Relaxed point defects in FeLiAlIr3 (Amm2)

Each is one defect in a periodic cell, named by the atoms that it adds and removes. Nearby atoms may have rearranged, and its site needn't be the most stable one. Unless it was free, the lattice is the bulk crystal's, which may come from another functional.

One Fe vacancy (Al12Fe11Ir36Li12, net moment 4.5 μB), relaxed in r2SCAN:
71
Lattice="5.8996 -6.2937 -6.27 5.8996 6.2937 -6.27 5.8996 6.2937 6.27" pbc="T T T"
Ir 10.372 0 -10.504
Al 11.809 2.094 -10.446
Li 8.882 0 -8.388
Ir 10.325 2.113 -8.363
Ir 13.278 2.118 -8.334
Ir 7.337 -4.228 -6.29
Fe 8.836 -2.137 -6.313
Fe 8.836 2.137 -6.313
Fe 11.788 2.088 -6.314
Ir 7.337 4.228 -6.29
Ir 10.328 4.206 -6.274
Ir 13.276 4.201 -6.278
Ir 7.396 0 -6.249
Ir 10.31 0 -6.241
Ir 7.337 6.294 -4.265
Ir 4.425 -2.093 -4.181
Ir 7.377 -2.091 -4.211
Al 5.906 0 -4.16
Ir 4.425 2.093 -4.181
Ir 7.377 2.091 -4.211
Ir 10.327 2.117 -4.197
Ir 13.277 2.118 -4.223
Al 5.909 4.199 -4.176
Al 8.818 4.207 -4.184
Al 11.809 4.204 -4.175
Al 14.77 4.211 -4.185
Ir 10.317 6.294 -4.182
Ir 13.278 6.294 -4.212
Al 8.818 8.38 -4.184
Al 11.809 8.384 -4.175
Al 14.77 8.376 -4.185
Al 8.893 0 -4.075
Li 2.93 -2.084 -2.091
Li 5.907 -2.097 -2.092
Li 8.862 -2.077 -2.09
Ir 4.429 0 -2.075
Ir 7.359 0 -2.051
Li 2.93 2.084 -2.091
Li 5.907 2.097 -2.092
Li 8.862 2.077 -2.09
Li 11.81 2.132 -2.116
Ir 4.425 4.181 -2.093
Ir 7.379 4.176 -2.064
Ir 10.321 4.209 -2.114
Ir 13.28 4.207 -2.083
Li 5.912 6.294 -2.081
Li 8.803 6.294 -2.114
Li 11.808 6.294 -2.069
Ir 10.321 8.379 -2.114
Ir 13.28 8.381 -2.083
Li 11.81 10.456 -2.116
Ir 10.413 0 -1.998
Fe 2.925 0 -0.028
Fe 5.885 0 -0.019
Fe 8.901 0 -0.031
Ir 4.429 2.088 -0.004
Ir 7.376 2.093 -0.008
Ir 10.371 2.055 -0.016
Fe 5.888 4.206 -0.044
Fe 8.899 4.158 -0.044
Fe 11.78 4.192 -0.048
Ir 7.396 6.294 0.026
Ir 10.306 6.294 0.025
Fe 8.899 8.429 -0.044
Fe 11.78 8.396 -0.048
Ir 10.371 10.533 -0.016
Ir 7.377 4.176 2.047
Ir 4.428 4.176 2.073
Al 5.909 6.294 2.125
Al 8.799 6.294 2.186
Ir 7.309 6.294 4.298
